Relaxed structures: F-43m BeSe(110) on Fm-3m PbSe(100)

6 cells of BeSe(110) on 6 of PbSe(100), with [1-1-1] along [011]; the film is strained by +3.2% and −2.7% in the plane and −0.1% along its normal. The learned potential PET-MAD placed the film on the substrate, for up to three pairs of terminations. DFT then relaxed up to 6 Å on each side of the interface, with the rest of the substrate held and the rest of the film rigid, and the same atoms of each slab alone.

The interface (60 Be, 48 Pb and 108 Se atoms), relaxed in r2SCAN+rVV10:
216
Lattice="8.6904 0 0 0 13.0356 0 0 0 56" pbc="T T F"
Pb 2.167 2.171 7.38
Pb 6.513 2.171 7.38
Se 4.343 4.338 7.359
Se 8.688 4.338 7.359
Pb 2.167 6.516 7.38
Pb 6.513 6.516 7.38
Se 4.343 8.683 7.359
Se 8.688 8.683 7.359
Pb 2.167 10.861 7.38
Pb 6.513 10.861 7.38
Se 4.343 13.028 7.359
Se 8.688 13.028 7.359
Pb 4.342 0 10.257
Pb 8.687 0 10.257
Se 2.168 2.169 10.265
Se 6.513 2.169 10.265
Pb 4.342 4.345 10.257
Pb 8.687 4.345 10.257
Se 2.168 6.514 10.265
Se 6.513 6.514 10.265
Pb 4.342 8.69 10.257
Pb 8.687 8.69 10.257
Se 2.168 10.859 10.265
Se 6.513 10.859 10.265
Se 0 0 13.466
Se 4.345 0 13.466
Pb 2.173 2.173 13.466
Pb 6.518 2.173 13.466
Se 0 4.345 13.466
Se 4.345 4.345 13.466
Pb 2.173 6.518 13.466
Pb 6.518 6.518 13.466
Se 0 8.69 13.466
Se 4.345 8.69 13.466
Pb 2.173 10.863 13.466
Pb 6.518 10.863 13.466
Pb 0 0 16.539
Pb 4.345 0 16.539
Se 2.173 2.173 16.539
Se 6.518 2.173 16.539
Pb 0 4.345 16.539
Pb 4.345 4.345 16.539
Se 2.173 6.518 16.539
Se 6.518 6.518 16.539
Pb 0 8.69 16.539
Pb 4.345 8.69 16.539
Se 2.173 10.863 16.539
Se 6.518 10.863 16.539
Se 0 0 19.611
Se 4.345 0 19.611
Pb 2.173 2.173 19.611
Pb 6.518 2.173 19.611
Se 0 4.345 19.611
Se 4.345 4.345 19.611
Pb 2.173 6.518 19.611
Pb 6.518 6.518 19.611
Se 0 8.69 19.611
Se 4.345 8.69 19.611
Pb 2.173 10.863 19.611
Pb 6.518 10.863 19.611
Pb 0 0 22.684
Pb 4.345 0 22.684
Se 2.173 2.173 22.684
Se 6.518 2.173 22.684
Pb 0 4.345 22.684
Pb 4.345 4.345 22.684
Se 2.173 6.518 22.684
Se 6.518 6.518 22.684
Pb 0 8.69 22.684
Pb 4.345 8.69 22.684
Se 2.173 10.863 22.684
Se 6.518 10.863 22.684
Pb 6.521 2.166 25.832
Se 8.674 8.688 25.846
Pb 2.195 10.851 25.819
Se 4.347 13.031 25.78
Pb 2.177 2.159 25.877
Se 0.02 4.333 25.872
Se 4.335 4.348 25.893
Pb 2.165 6.518 25.887
Pb 6.538 6.501 25.872
Se 4.367 8.668 25.904
Pb 6.51 10.863 25.885
Se 0.007 13.025 25.877
Pb 4.356 0.009 28.712
Se 6.492 2.163 28.689
Pb 0.002 8.717 28.742
Se 2.203 10.859 28.676
Se 2.173 2.142 28.825
Pb 0.035 4.319 28.785
Pb 4.367 4.334 28.769
Se 2.154 6.524 28.797
Se 6.547 6.492 28.804
Pb 4.366 8.64 28.794
Se 6.514 10.87 28.822
Pb 0.026 12.998 28.757
Se 7.44 1.97 32.105
Se 1.623 4.153 32.094
Se 4.512 6.333 32.083
Se 7.424 8.493 32.089
Se 1.605 10.671 32.126
Se 4.531 12.829 32.1
Be 6.59 6.55 32.543
Be 6.601 0.042 32.599
Be 0.813 2.212 32.595
Be 3.678 4.413 32.612
Be 0.784 8.744 32.637
Be 3.67 10.908 32.611
Se 1.683 0.832 34.018
Be 3.875 0.859 33.959
Se 4.579 3.014 34.003
Be 6.787 3.017 33.96
Be 0.975 5.194 33.955
Se 7.466 5.184 33.995
Se 1.677 7.351 34.023
Be 3.875 7.36 33.958
Se 4.574 9.523 34.008
Be 6.776 9.539 33.954
Be 0.979 11.704 33.985
Se 7.47 11.698 34.021
Be 0.979 1.949 35.844
Se 7.466 1.94 35.827
Se 1.67 4.113 35.821
Be 3.875 4.119 35.841
Se 4.569 6.283 35.822
Be 6.772 6.29 35.835
Be 0.976 8.464 35.848
Se 7.463 8.456 35.82
Se 1.674 10.627 35.837
Be 3.876 10.637 35.843
Se 4.569 12.804 35.819
Be 6.77 12.812 35.846
Se 1.676 0.846 37.646
Be 3.876 0.857 37.647
Se 4.572 3.019 37.646
Be 6.773 3.03 37.647
Be 0.979 5.202 37.647
Se 7.469 5.191 37.646
Se 1.676 7.364 37.646
Be 3.876 7.375 37.647
Se 4.572 9.536 37.646
Be 6.773 9.547 37.647
Be 0.979 11.72 37.647
Se 7.469 11.709 37.646
Be 0.979 1.943 39.468
Se 7.469 1.932 39.468
Se 1.676 4.105 39.468
Be 3.876 4.116 39.468
Se 4.572 6.277 39.468
Be 6.773 6.288 39.468
Be 0.979 8.461 39.468
Se 7.469 8.45 39.468
Se 1.676 10.623 39.468
Be 3.876 10.634 39.468
Se 4.572 12.795 39.468
Be 6.773 12.806 39.468
Se 1.676 0.846 41.289
Be 3.876 0.857 41.289
Se 4.572 3.019 41.289
Be 6.773 3.03 41.289
Be 0.979 5.202 41.289
Se 7.469 5.191 41.289
Se 1.676 7.364 41.289
Be 3.876 7.375 41.289
Se 4.572 9.536 41.289
Be 6.773 9.547 41.289
Be 0.979 11.72 41.289
Se 7.469 11.709 41.289
Be 0.979 1.943 43.111
Se 7.469 1.932 43.11
Se 1.676 4.105 43.11
Be 3.876 4.116 43.111
Se 4.572 6.277 43.11
Be 6.773 6.288 43.111
Be 0.979 8.461 43.111
Se 7.469 8.45 43.11
Se 1.676 10.623 43.11
Be 3.876 10.634 43.111
Se 4.572 12.795 43.11
Be 6.773 12.806 43.111
Se 1.672 0.852 44.927
Be 3.874 0.864 44.907
Se 4.569 3.025 44.927
Be 6.771 3.036 44.907
Be 0.977 5.209 44.907
Se 7.465 5.197 44.927
Se 1.672 7.37 44.927
Be 3.874 7.381 44.907
Se 4.569 9.542 44.927
Be 6.771 9.554 44.907
Be 0.977 11.726 44.907
Se 7.465 11.715 44.927
Se 7.469 1.925 46.733
Se 1.676 4.098 46.733
Se 4.573 6.27 46.733
Se 7.469 8.443 46.733
Se 1.676 10.616 46.733
Se 4.573 12.788 46.733
Be 0.98 1.932 46.793
Be 3.877 4.104 46.793
Be 6.774 6.277 46.793
Be 0.98 8.449 46.793
Be 3.877 10.622 46.793
Be 6.774 12.795 46.793
Be 3.664 1.166 48.11
Be 6.561 3.338 48.11
Be 0.767 5.511 48.11
Be 3.664 7.683 48.11
Be 6.561 9.856 48.11
Be 0.767 12.029 48.11
Se 1.62 0.898 48.66
Se 4.517 3.071 48.66
Se 7.414 5.243 48.66
Se 1.62 7.416 48.66
Se 4.517 9.588 48.66
Se 7.414 11.761 48.66

The strained slab of F-43m BeSe(110) alone (60 Be and 60 Se atoms), relaxed in r2SCAN+rVV10:
120
Lattice="8.6904 0 0 0 13.0356 0 0 0 30.24" pbc="T T F"
Se 7.418 1.982 6.83
Se 1.625 4.154 6.83
Se 4.521 6.327 6.83
Se 7.418 8.499 6.83
Se 1.624 10.672 6.83
Se 4.521 12.844 6.831
Be 6.572 0.069 7.373
Be 0.778 2.241 7.373
Be 3.675 4.414 7.373
Be 6.572 6.587 7.373
Be 0.778 8.759 7.373
Be 3.675 10.932 7.373
Be 3.875 0.852 8.694
Be 6.772 3.024 8.694
Be 0.979 5.197 8.694
Be 3.875 7.369 8.694
Be 6.772 9.542 8.694
Be 0.978 11.714 8.694
Se 1.676 0.841 8.76
Se 4.573 3.014 8.76
Se 7.47 5.187 8.76
Se 1.676 7.359 8.761
Se 4.573 9.532 8.761
Se 7.469 11.704 8.761
Se 7.464 1.944 10.565
Be 0.977 1.951 10.589
Se 1.671 4.117 10.565
Be 3.874 4.124 10.589
Se 4.567 6.289 10.565
Be 6.771 6.296 10.589
Be 0.977 8.469 10.589
Se 7.464 8.462 10.565
Se 1.67 10.634 10.564
Be 3.873 10.642 10.589
Se 4.567 12.807 10.564
Be 6.771 12.814 10.589
Se 1.676 0.849 12.388
Be 3.877 0.859 12.389
Se 4.573 3.021 12.388
Be 6.774 3.032 12.389
Be 0.98 5.205 12.389
Se 7.47 5.194 12.388
Se 1.676 7.366 12.388
Be 3.877 7.377 12.389
Se 4.573 9.539 12.388
Be 6.774 9.55 12.389
Be 0.98 11.723 12.389
Se 7.47 11.711 12.388
Be 0.98 1.946 14.21
Se 7.47 1.935 14.21
Se 1.676 4.107 14.21
Be 3.877 4.118 14.21
Se 4.573 6.28 14.21
Be 6.774 6.291 14.21
Be 0.98 8.464 14.21
Se 7.47 8.453 14.21
Se 1.676 10.625 14.21
Be 3.877 10.636 14.21
Se 4.573 12.798 14.21
Be 6.774 12.809 14.21
Se 1.676 0.849 16.031
Be 3.877 0.859 16.032
Se 4.573 3.021 16.031
Be 6.774 3.032 16.032
Be 0.98 5.205 16.032
Se 7.47 5.194 16.031
Se 1.676 7.366 16.031
Be 3.877 7.377 16.032
Se 4.573 9.539 16.031
Be 6.774 9.55 16.032
Be 0.98 11.723 16.032
Se 7.47 11.711 16.031
Be 0.98 1.946 17.853
Se 7.47 1.935 17.852
Se 1.676 4.107 17.852
Be 3.877 4.118 17.853
Se 4.573 6.28 17.852
Be 6.774 6.291 17.853
Be 0.98 8.464 17.853
Se 7.47 8.453 17.852
Se 1.676 10.625 17.852
Be 3.877 10.636 17.853
Se 4.573 12.798 17.852
Be 6.774 12.809 17.853
Be 3.874 0.866 19.649
Be 6.771 3.039 19.649
Be 0.978 5.211 19.649
Be 3.874 7.384 19.649
Be 6.771 9.556 19.649
Be 0.978 11.729 19.649
Se 1.673 0.854 19.669
Se 4.569 3.027 19.669
Se 7.466 5.2 19.669
Se 1.673 7.372 19.669
Se 4.569 9.545 19.669
Se 7.466 11.717 19.669
Be 0.981 1.934 21.535
Se 7.47 1.928 21.475
Se 1.677 4.1 21.475
Be 3.878 4.107 21.535
Se 4.573 6.273 21.475
Be 6.774 6.279 21.535
Se 7.47 8.445 21.475
Be 0.981 8.452 21.535
Se 1.677 10.618 21.475
Be 3.878 10.624 21.535
Se 4.573 12.791 21.475
Be 6.774 12.797 21.535
Be 3.665 1.168 22.852
Be 6.561 3.341 22.852
Be 0.768 5.513 22.852
Be 3.665 7.686 22.852
Be 6.561 9.858 22.852
Be 0.768 12.031 22.852
Se 1.621 0.9 23.402
Se 4.518 3.073 23.402
Se 7.415 5.246 23.402
Se 1.621 7.418 23.402
Se 4.518 9.591 23.402
Se 7.415 11.764 23.402
